Relaxed structures from a DFT study of H2S adsorbed on bare CoSi2(111), ending in a Si-Co-Si trilayer

They can include metastable forms and reference structures, such as a clean host or a free molecule. Learned potentials proposed many of the starting structures, and made any amorphous part.

A slab (Co27H2SSi54), relaxed in r2SCAN+rVV10 with the first 27 atoms held:
84
Lattice="11.2586 0 0 -5.6293 9.7502 0 0 0 25" pbc="T T F"
Si 0 0 5
Si 3.753 0 5
Si 7.506 0 5
Si -1.876 3.25 5
Si 1.876 3.25 5
Si 5.629 3.25 5
Si -3.753 6.5 5
Si 0 6.5 5
Si 3.753 6.5 5
Co 0 2.167 5.766
Co 3.753 2.167 5.766
Co 7.506 2.167 5.766
Co -1.876 5.417 5.766
Co 1.876 5.417 5.766
Co 5.629 5.417 5.766
Co -3.753 8.667 5.766
Co 0 8.667 5.766
Co 3.753 8.667 5.766
Si 1.876 1.083 6.532
Si 5.629 1.083 6.532
Si 9.382 1.083 6.532
Si 0 4.333 6.532
Si 3.753 4.333 6.532
Si 7.506 4.333 6.532
Si -1.876 7.583 6.532
Si 1.876 7.583 6.532
Si 5.629 7.583 6.532
Si -0.004 2.172 8.041
Si 3.766 2.172 8.041
Si 7.508 2.163 8.032
Si -1.869 5.402 8.042
Si 1.881 5.413 8.039
Si 5.631 5.402 8.043
Si -3.747 8.665 8.048
Si 0.015 8.667 8.042
Si 3.745 8.668 8.043
Co 1.882 1.089 8.842
Co 5.644 1.086 8.836
Co 9.374 1.088 8.834
Co 7.511 4.315 8.835
Co -1.864 7.577 8.844
Co 5.629 7.578 8.844
Co 0.007 4.332 8.855
Co 3.755 4.331 8.854
Co 1.881 7.577 8.854
Si 3.763 0.001 9.579
Si 11.256 0.003 9.573
Si -1.87 3.247 9.642
Si 5.633 3.246 9.641
Si 1.881 3.257 9.649
Si 0.014 6.491 9.65
Si 3.749 6.492 9.645
Si 7.511 6.487 9.572
Si 1.881 9.745 9.64
Si 1.886 1.106 11.14
Si 5.654 1.086 11.127
Si 9.373 1.087 11.124
Si 0.01 4.327 11.15
Si 3.761 4.326 11.149
Si 7.514 4.303 11.126
Si -1.843 7.563 11.143
Si 1.884 7.576 11.149
Si 5.618 7.564 11.148
Co 0 0.001 11.845
Co 7.515 6.481 11.844
Co 7.513 -0.001 11.938
Co 5.641 3.24 11.94
Co 9.385 3.241 11.942
Co -1.865 9.747 11.854
Co 1.884 3.246 11.96
Co 0.008 6.494 11.96
Co 3.76 6.494 11.953
Si -3.75 8.66 12.448
Si -0.003 2.154 12.568
Si 3.766 2.155 12.571
Si 7.51 2.162 12.609
Si -1.882 5.409 12.567
Si 1.882 5.413 12.611
Si 5.644 5.408 12.563
Si 0.003 8.673 12.57
Si 3.761 8.673 12.564
S -3.886 8.539 14.819
H -2.618 8.129 15.048
H 2.048 0.078 15.092

A slab (Co27H2SSi54), relaxed in r2SCAN+rVV10 with the first 27 atoms held:
84
Lattice="11.2586 0 0 -5.6293 9.7502 0 0 0 25" pbc="T T F"
Si 0 0 5
Si 3.753 0 5
Si 7.506 0 5
Si -1.876 3.25 5
Si 1.876 3.25 5
Si 5.629 3.25 5
Si -3.753 6.5 5
Si 0 6.5 5
Si 3.753 6.5 5
Co 0 2.167 5.766
Co 3.753 2.167 5.766
Co 7.506 2.167 5.766
Co -1.876 5.417 5.766
Co 1.876 5.417 5.766
Co 5.629 5.417 5.766
Co -3.753 8.667 5.766
Co 0 8.667 5.766
Co 3.753 8.667 5.766
Si 1.876 1.083 6.532
Si 5.629 1.083 6.532
Si 9.382 1.083 6.532
Si 0 4.333 6.532
Si 3.753 4.333 6.532
Si 7.506 4.333 6.532
Si -1.876 7.583 6.532
Si 1.876 7.583 6.532
Si 5.629 7.583 6.532
Si -0.021 2.168 8.044
Si 3.771 2.167 8.046
Si 7.51 2.165 8.032
Si -1.876 5.405 8.029
Si 1.878 5.43 8.042
Si 5.632 5.413 8.032
Si -3.755 8.66 8.043
Si 0.008 8.658 8.04
Si 3.747 8.663 8.037
Co 1.874 1.09 8.83
Co 0 4.337 8.84
Co 3.759 4.336 8.839
Co 7.507 4.328 8.829
Co -1.867 7.571 8.841
Co 5.627 7.577 8.836
Co 5.653 1.067 8.868
Co 9.365 1.073 8.857
Co 1.875 7.598 8.878
Si 5.633 3.249 9.63
Si 9.382 3.248 9.643
Si 1.879 3.257 9.628
Si 3.752 6.499 9.649
Si 7.499 6.489 9.624
Si -1.877 9.746 9.569
Si 5.625 9.747 9.624
Si 0.007 6.496 9.656
Si 1.888 9.747 9.718
Si 1.88 1.091 11.123
Si 0.001 4.333 11.124
Si 3.766 4.338 11.13
Si 7.493 4.328 11.102
Si -1.915 7.539 11.115
Si 5.644 7.567 11.122
Si 5.659 1.074 11.164
Si 9.379 1.08 11.151
Si 1.858 7.585 11.172
Co -1.876 9.729 11.848
Co 0.014 0.01 11.918
Co 5.628 3.239 11.931
Co -1.861 3.257 11.943
Co 1.871 3.254 11.927
Co 7.504 6.476 11.934
Co -0.02 6.49 12.007
Co 3.745 6.506 11.954
Co 7.55 0.022 12.121
Si 3.74 2.169 12.55
Si -0.062 8.65 12.543
Si 0.012 2.172 12.586
Si 7.523 2.265 12.576
Si -1.918 5.386 12.608
Si 1.905 5.393 12.574
Si 5.619 5.412 12.615
Si 3.852 8.638 12.573
Si -3.762 8.655 12.552
H -0.603 6.182 13.444
S 1.132 9.361 14.257
H 1.663 8.144 14.534

A slab (Co27H2SSi54), relaxed in rev-vdW-DF2 with the first 27 atoms held:
84
Lattice="11.3464 0 0 -5.6732 9.8263 0 0 0 25.195" pbc="T T F"
Si 0 0 5.039
Si 3.782 0 5.039
Si 7.564 0 5.039
Si -1.891 3.275 5.039
Si 1.891 3.275 5.039
Si 5.673 3.275 5.039
Si -3.782 6.551 5.039
Si 0 6.551 5.039
Si 3.782 6.551 5.039
Co 0 2.184 5.811
Co 3.782 2.184 5.811
Co 7.565 2.184 5.811
Co -1.891 5.459 5.811
Co 1.891 5.459 5.811
Co 5.673 5.459 5.811
Co -3.782 8.735 5.811
Co 0 8.735 5.811
Co 3.782 8.735 5.811
Si 1.891 1.091 6.583
Si 5.673 1.091 6.583
Si 9.455 1.091 6.583
Si 0 4.367 6.583
Si 3.782 4.367 6.583
Si 7.564 4.367 6.583
Si -1.891 7.642 6.583
Si 1.891 7.642 6.583
Si 5.673 7.642 6.583
Si 0.002 2.207 8.11
Si 3.786 2.183 8.095
Si 7.565 2.183 8.095
Si -1.886 5.457 8.094
Si 1.894 5.457 8.092
Si 5.676 5.456 8.095
Si -3.758 8.72 8.111
Si 0.004 8.73 8.094
Si 3.763 8.72 8.11
Co 1.895 1.09 8.903
Co 5.677 1.087 8.904
Co 9.457 1.091 8.904
Co 3.784 4.366 8.903
Co 7.57 4.366 8.904
Co 5.676 7.639 8.903
Co 0.005 4.398 8.953
Co -1.858 7.623 8.955
Co 1.867 7.622 8.953
Si -1.888 3.274 9.718
Si 1.896 3.273 9.721
Si 5.677 3.273 9.701
Si -3.779 6.548 9.716
Si 3.787 6.548 9.72
Si -5.67 9.824 9.708
Si -1.887 9.825 9.716
Si 1.894 9.824 9.718
Si 0.005 6.548 9.825
Si 1.897 1.089 11.214
Si 5.681 1.111 11.203
Si 9.462 1.088 11.214
Si 3.814 4.348 11.199
Si 7.551 4.35 11.203
Si 5.678 7.638 11.214
Si 0.006 4.391 11.273
Si -1.856 7.622 11.277
Si 1.873 7.625 11.273
Co -1.88 3.265 12.032
Co 1.891 3.264 12.036
Co 5.68 3.271 12.024
Co -3.781 6.556 12.028
Co 3.792 6.556 12.036
Co -5.669 9.823 12.021
Co -1.896 9.822 12.028
Co 1.905 9.822 12.032
Co 0.011 6.544 12.357
Si 0.002 2.159 12.711
Si 3.791 2.185 12.722
Si 7.563 2.184 12.723
Si -1.999 5.392 12.687
Si 2.007 5.392 12.672
Si 5.676 5.45 12.722
Si -3.801 8.745 12.707
Si 3.804 8.745 12.711
Si 0.003 8.861 12.687
S -0.044 6.576 14.609
H 0.209 5.296 15.039
H 1.191 6.997 15.039

A slab (Co27H2SSi54), relaxed in vdW-DF2 with the first 27 atoms held:
84
Lattice="11.6053 0 0 -5.8027 10.0505 0 0 0 25.77" pbc="T T F"
Si 0 0 5.154
Si 3.869 0 5.154
Si 7.737 0 5.154
Si -1.934 3.35 5.154
Si 1.934 3.35 5.154
Si 5.802 3.35 5.154
Si -3.869 6.7 5.154
Si 0 6.7 5.154
Si 3.869 6.7 5.154
Co 0 2.234 5.944
Co 3.869 2.234 5.944
Co 7.737 2.234 5.944
Co -1.934 5.584 5.944
Co 1.934 5.584 5.944
Co 5.802 5.584 5.944
Co -3.869 8.934 5.944
Co 0 8.934 5.944
Co 3.869 8.934 5.944
Si 1.934 1.116 6.733
Si 5.802 1.116 6.733
Si 9.671 1.116 6.733
Si 0 4.466 6.733
Si 3.869 4.466 6.733
Si 7.737 4.466 6.733
Si -1.934 7.817 6.733
Si 1.934 7.817 6.733
Si 5.802 7.817 6.733
Si 3.872 2.231 8.274
Si 7.741 2.231 8.274
Si 0.004 2.262 8.29
Si -1.93 5.58 8.272
Si 1.941 5.58 8.27
Si 5.806 5.581 8.274
Si -3.838 8.916 8.292
Si 0.005 8.931 8.272
Si 3.845 8.915 8.29
Co 1.936 1.113 9.108
Co 5.807 1.113 9.11
Co 9.677 1.113 9.108
Co 3.873 4.464 9.11
Co 7.742 4.465 9.11
Co 5.806 7.817 9.108
Co 0.006 4.504 9.17
Co -1.895 7.794 9.173
Co 1.905 7.793 9.17
Si 3.871 0.002 9.947
Si 7.742 0.001 9.949
Si 5.807 3.347 9.934
Si 9.673 3.345 9.949
Si 7.736 6.697 9.947
Si 1.942 3.343 9.952
Si 3.878 6.697 9.952
Si -5.798 10.047 9.951
Si 0.006 6.697 10.094
Si 1.944 1.112 11.478
Si 5.813 1.135 11.465
Si 9.681 1.111 11.477
Si 3.901 4.448 11.464
Si 7.726 4.448 11.465
Si 5.811 7.81 11.478
Si 0.009 4.503 11.551
Si -1.886 7.789 11.556
Si 1.907 7.791 11.551
Co -1.918 3.338 12.307
Co 1.933 3.337 12.313
Co 5.812 3.345 12.3
Co -3.862 6.706 12.305
Co 3.879 6.707 12.313
Co -5.795 10.046 12.312
Co -1.936 10.042 12.305
Co 1.953 10.042 12.307
Co 0.012 6.693 12.703
Si 0.003 2.2 13.024
Si 3.875 2.234 13.033
Si 7.738 2.232 13.034
Si -2.063 5.501 13.007
Si 2.071 5.505 12.996
Si 5.805 5.577 13.033
Si -3.892 8.947 13.022
Si 3.899 8.948 13.024
Si 0.007 9.086 13.007
S -0.087 6.749 15.108
H 0.157 5.478 15.532
H 1.136 7.174 15.532

A slab (Co27H2SSi54), relaxed in RPBE with the first 27 atoms held:
84
Lattice="11.4353 0 0 -5.7177 9.9033 0 0 0 25.3925" pbc="T T F"
Si 0 0 5.079
Si 3.812 0 5.079
Si 7.624 0 5.079
Si -1.905 3.301 5.079
Si 1.905 3.301 5.079
Si 5.717 3.301 5.079
Si -3.812 6.602 5.079
Si 0 6.602 5.079
Si 3.812 6.602 5.079
Co 0 2.201 5.856
Co 3.812 2.201 5.856
Co 7.624 2.201 5.856
Co -1.906 5.502 5.856
Co 1.905 5.502 5.856
Co 5.717 5.502 5.856
Co -3.812 8.803 5.856
Co 0 8.803 5.856
Co 3.812 8.803 5.856
Si 1.905 1.1 6.635
Si 5.717 1.1 6.635
Si 9.529 1.1 6.635
Si 0 4.401 6.635
Si 3.812 4.401 6.635
Si 7.624 4.401 6.635
Si -1.906 7.702 6.635
Si 1.905 7.702 6.635
Si 5.717 7.702 6.635
Si 0.002 2.226 8.175
Si 3.816 2.201 8.159
Si 7.624 2.2 8.159
Si -1.902 5.5 8.156
Si 1.909 5.5 8.154
Si 5.72 5.497 8.159
Si -3.786 8.787 8.176
Si 0.003 8.8 8.156
Si 3.791 8.787 8.175
Co 1.911 1.099 8.97
Co 5.721 1.096 8.972
Co 9.53 1.099 8.97
Co 0.005 4.436 9.025
Co 3.813 4.4 8.972
Co 7.629 4.4 8.972
Co -1.87 7.681 9.026
Co 1.878 7.681 9.025
Co 5.721 7.698 8.97
Si 3.816 -0.001 9.784
Si -1.904 3.3 9.786
Si 1.911 3.298 9.788
Si 5.721 3.299 9.77
Si -3.809 6.598 9.784
Si 3.816 6.598 9.788
Si -5.714 9.901 9.769
Si 1.908 9.901 9.785
Si 0.005 6.599 9.901
Si 1.914 1.099 11.299
Si 5.725 1.121 11.288
Si 9.534 1.097 11.298
Si 3.842 4.383 11.286
Si 7.609 4.384 11.288
Si 5.722 7.695 11.299
Si 0.006 4.43 11.363
Si -1.869 7.681 11.366
Si 1.884 7.683 11.363
Co -1.896 3.292 12.116
Co 1.905 3.292 12.121
Co 5.723 3.297 12.109
Co -3.81 6.606 12.114
Co 3.819 6.606 12.121
Co -5.713 9.9 12.095
Co -1.908 9.899 12.114
Co 1.918 9.899 12.116
Co 0.007 6.597 12.496
Si 2.015 5.438 12.75
Si 0.001 2.173 12.772
Si 3.819 2.202 12.79
Si 7.622 2.201 12.791
Si -2.01 5.436 12.76
Si 5.72 5.494 12.79
Si -3.832 8.814 12.767
Si 3.836 8.815 12.772
Si 0.005 8.925 12.76
S -0.071 6.643 14.777
H 0.171 5.372 15.222
H 1.153 7.062 15.221

A slab (Co27H2SSi54), relaxed in rev-vdW-DF2 with the first 27 atoms held:
84
Lattice="11.3464 0 0 -5.6732 9.8263 0 0 0 25.195" pbc="T T F"
Si 0 0 5.039
Si 3.782 0 5.039
Si 7.564 0 5.039
Si -1.891 3.275 5.039
Si 1.891 3.275 5.039
Si 5.673 3.275 5.039
Si -3.782 6.551 5.039
Si 0 6.551 5.039
Si 3.782 6.551 5.039
Co 0 2.184 5.811
Co 3.782 2.184 5.811
Co 7.565 2.184 5.811
Co -1.891 5.459 5.811
Co 1.891 5.459 5.811
Co 5.673 5.459 5.811
Co -3.782 8.735 5.811
Co 0 8.735 5.811
Co 3.782 8.735 5.811
Si 1.891 1.091 6.583
Si 5.673 1.091 6.583
Si 9.455 1.091 6.583
Si 0 4.367 6.583
Si 3.782 4.367 6.583
Si 7.564 4.367 6.583
Si -1.891 7.642 6.583
Si 1.891 7.642 6.583
Si 5.673 7.642 6.583
Si -0.021 2.186 8.105
Si 3.801 2.183 8.108
Si 7.569 2.18 8.093
Si -1.891 5.446 8.09
Si 1.892 5.473 8.105
Si 5.675 5.457 8.094
Si -3.785 8.73 8.104
Si 0.006 8.726 8.102
Si 3.775 8.731 8.099
Co 1.888 1.101 8.9
Co 5.698 1.075 8.941
Co 9.44 1.081 8.93
Co 0.001 4.37 8.914
Co 3.787 4.369 8.912
Co 7.565 4.361 8.899
Co -1.883 7.628 8.91
Co 5.67 7.639 8.908
Co 1.889 7.658 8.953
Si -1.89 3.273 9.728
Si 1.895 3.282 9.719
Si 5.676 3.273 9.717
Si 0.006 6.547 9.743
Si 3.781 6.55 9.736
Si 7.557 6.54 9.707
Si -1.892 9.822 9.663
Si 5.672 9.824 9.714
Si 1.903 9.824 9.808
Si 1.902 1.099 11.212
Si 9.455 1.091 11.244
Si 0.003 4.373 11.22
Si 3.796 4.372 11.223
Si 7.548 4.361 11.191
Si -1.934 7.598 11.201
Si 5.691 7.629 11.213
Si 5.706 1.082 11.258
Si 1.871 7.65 11.268
Co 0.02 0.013 12.026
Co -1.873 3.286 12.046
Co 1.888 3.281 12.037
Co 5.671 3.265 12.037
Co 7.562 6.526 12.036
Co -1.887 9.803 11.96
Co -0.018 6.549 12.112
Co 3.774 6.56 12.057
Co 7.618 0.028 12.227
Si 0.014 2.19 12.719
Si 3.769 2.182 12.691
Si 7.583 2.288 12.708
Si -1.938 5.429 12.738
Si 1.92 5.437 12.704
Si 5.662 5.455 12.744
Si -3.785 8.725 12.691
Si -0.064 8.721 12.671
Si 3.89 8.707 12.705
H -0.614 6.234 13.56
S 1.175 9.44 14.38
H 1.706 8.208 14.652

A slab (Co27H2SSi54), relaxed in vdW-DF2 with the first 27 atoms held:
84
Lattice="11.6053 0 0 -5.8027 10.0505 0 0 0 25.77" pbc="T T F"
Si 0 0 5.154
Si 3.869 0 5.154
Si 7.737 0 5.154
Si -1.934 3.35 5.154
Si 1.934 3.35 5.154
Si 5.802 3.35 5.154
Si -3.869 6.7 5.154
Si 0 6.7 5.154
Si 3.869 6.7 5.154
Co 0 2.234 5.944
Co 3.869 2.234 5.944
Co 7.737 2.234 5.944
Co -1.934 5.584 5.944
Co 1.934 5.584 5.944
Co 5.802 5.584 5.944
Co -3.869 8.934 5.944
Co 0 8.934 5.944
Co 3.869 8.934 5.944
Si 1.934 1.116 6.733
Si 5.802 1.116 6.733
Si 9.671 1.116 6.733
Si 0 4.466 6.733
Si 3.869 4.466 6.733
Si 7.737 4.466 6.733
Si -1.934 7.817 6.733
Si 1.934 7.817 6.733
Si 5.802 7.817 6.733
Si -0.022 2.236 8.285
Si 3.893 2.228 8.289
Si 7.743 2.228 8.269
Si -1.936 5.565 8.265
Si 1.935 5.6 8.286
Si 5.804 5.581 8.272
Si -3.868 8.929 8.284
Si -0.001 8.921 8.281
Si 3.863 8.93 8.279
Co 1.934 1.127 9.104
Co 9.655 1.105 9.142
Co 0.001 4.472 9.124
Co 3.873 4.467 9.12
Co 7.736 4.457 9.103
Co -1.927 7.794 9.117
Co 5.802 7.814 9.117
Co 5.834 1.094 9.155
Co 1.931 7.837 9.168
Si 7.727 6.686 9.943
Si -1.936 10.044 9.891
Si 0.004 -0.001 9.952
Si -1.932 3.349 9.968
Si 5.803 3.346 9.95
Si 1.938 3.353 9.958
Si 0.008 6.698 9.994
Si 3.87 6.697 9.97
Si 1.951 10.049 10.07
Si 7.707 4.447 11.443
Si 1.954 1.121 11.477
Si 5.842 1.101 11.531
Si 9.67 1.114 11.515
Si 0.003 4.48 11.488
Si 3.884 4.472 11.491
Si -1.99 7.756 11.462
Si 1.91 7.829 11.543
Si 5.824 7.804 11.482
Co -1.924 10.016 12.233
Co 0.026 0.015 12.31
Co 5.796 3.33 12.318
Co -1.914 3.368 12.332
Co 1.929 3.354 12.32
Co 3.857 6.715 12.337
Co 7.732 6.661 12.318
Co -0.012 6.711 12.409
Co 7.801 0.033 12.537
Si 0.016 2.24 13.035
Si 3.846 2.228 13.012
Si 7.762 2.358 13.03
Si 1.973 5.554 13.02
Si -3.87 8.92 13.008
Si -0.061 8.927 12.985
Si 3.998 8.905 13.031
Si -1.994 5.549 13.07
Si 5.781 5.578 13.059
H -0.713 6.326 13.849
S 1.112 9.668 14.785
H 1.67 8.469 15.097

A slab (Co27H2SSi54), relaxed in RPBE with the first 27 atoms held:
84
Lattice="11.4353 0 0 -5.7177 9.9033 0 0 0 25.3925" pbc="T T F"
Si 0 0 5.079
Si 3.812 0 5.079
Si 7.624 0 5.079
Si -1.905 3.301 5.079
Si 1.905 3.301 5.079
Si 5.717 3.301 5.079
Si -3.812 6.602 5.079
Si 0 6.602 5.079
Si 3.812 6.602 5.079
Co 0 2.201 5.856
Co 3.812 2.201 5.856
Co 7.624 2.201 5.856
Co -1.906 5.502 5.856
Co 1.905 5.502 5.856
Co 5.717 5.502 5.856
Co -3.812 8.803 5.856
Co 0 8.803 5.856
Co 3.812 8.803 5.856
Si 1.905 1.1 6.635
Si 5.717 1.1 6.635
Si 9.529 1.1 6.635
Si 0 4.401 6.635
Si 3.812 4.401 6.635
Si 7.624 4.401 6.635
Si -1.906 7.702 6.635
Si 1.905 7.702 6.635
Si 5.717 7.702 6.635
Si -0.023 2.203 8.17
Si 3.833 2.199 8.172
Si 7.627 2.199 8.156
Si -1.906 5.49 8.152
Si 1.907 5.518 8.169
Si 5.72 5.499 8.157
Si -3.813 8.797 8.168
Si 0.006 8.794 8.164
Si 3.805 8.799 8.163
Co 1.903 1.108 8.968
Co 5.745 1.081 9.012
Co 9.509 1.089 9.001
Co 0 4.406 8.981
Co 3.818 4.404 8.978
Co 7.625 4.396 8.967
Co -1.896 7.688 8.981
Co 1.904 7.721 9.023
Co 5.716 7.697 8.976
Si -1.906 9.898 9.727
Si -1.905 3.299 9.798
Si 1.909 3.308 9.782
Si 5.722 3.3 9.784
Si 0.008 6.6 9.818
Si 3.812 6.601 9.803
Si 7.618 6.591 9.779
Si 5.715 9.9 9.779
Si 1.918 9.9 9.888
Si 1.914 1.107 11.298
Si 5.753 1.09 11.346
Si 9.525 1.098 11.333
Si 0.002 4.409 11.304
Si 3.827 4.407 11.306
Si 7.608 4.396 11.276
Si -1.946 7.656 11.29
Si 5.736 7.687 11.299
Si 1.887 7.711 11.356
Co -1.899 9.879 12.041
Co 0.016 0.012 12.107
Co -1.888 3.313 12.133
Co 1.902 3.307 12.116
Co 5.716 3.29 12.122
Co 3.804 6.611 12.142
Co 7.623 6.577 12.126
Co -0.016 6.601 12.209
Co 7.672 0.028 12.338
Si 3.797 2.201 12.748
Si 0.014 2.207 12.782
Si 7.644 2.304 12.778
Si -1.946 5.473 12.812
Si 1.934 5.479 12.771
Si 5.706 5.498 12.813
Si -3.818 8.793 12.752
Si -0.058 8.789 12.756
Si 3.914 8.775 12.775
H -0.635 6.269 13.654
S 1.127 9.529 14.51
H 1.68 8.319 14.808
